Relaxed structures: ZrSeS on ZrS2

In the stack, the two sheets are strained by up to about 3% to share a cell.

The stack (S21Se7Zr14), relaxed in r2SCAN+rVV10:
42
Lattice="9.808 0 0 -4.904 8.494 0 0 0 23.1846" pbc="T T F"
S 4.204 0.81 7.012
S 0.7 2.023 7.012
S 7.005 3.236 7.012
S 3.503 4.448 7.012
S 0 5.663 7.012
S -3.503 6.876 7.012
S 2.802 8.089 7.012
Zr 0 0 8.443
Zr 6.305 1.213 8.442
Zr 2.802 2.427 8.442
Zr -0.7 3.641 8.442
Zr 5.604 4.853 8.442
Zr 2.101 6.067 8.442
Zr -1.401 7.28 8.441
S 2.099 0.409 9.865
S 8.404 1.615 9.87
S 4.905 2.832 9.876
S 1.4 4.046 9.875
S -2.097 5.259 9.871
S 4.206 6.469 9.864
S 0.699 7.683 9.874
S 5.916 0.98 13.162
S -0.387 2.193 13.167
S 3.112 3.406 13.163
S 6.612 4.617 13.166
S 0.309 5.832 13.161
S 3.811 7.05 13.173
S -2.49 8.257 13.174
Zr 0.31 0.17 14.565
Zr 3.813 1.384 14.565
Zr 7.315 2.596 14.565
Zr 1.011 3.81 14.565
Zr 4.514 5.024 14.564
Zr -1.791 6.237 14.566
Zr 1.71 7.45 14.566
Se 8.016 0.575 16.196
Se 1.712 1.788 16.196
Se 5.214 3.001 16.196
Se -1.091 4.215 16.196
Se 2.411 5.428 16.195
Se 5.915 6.641 16.196
Se -0.39 7.855 16.197
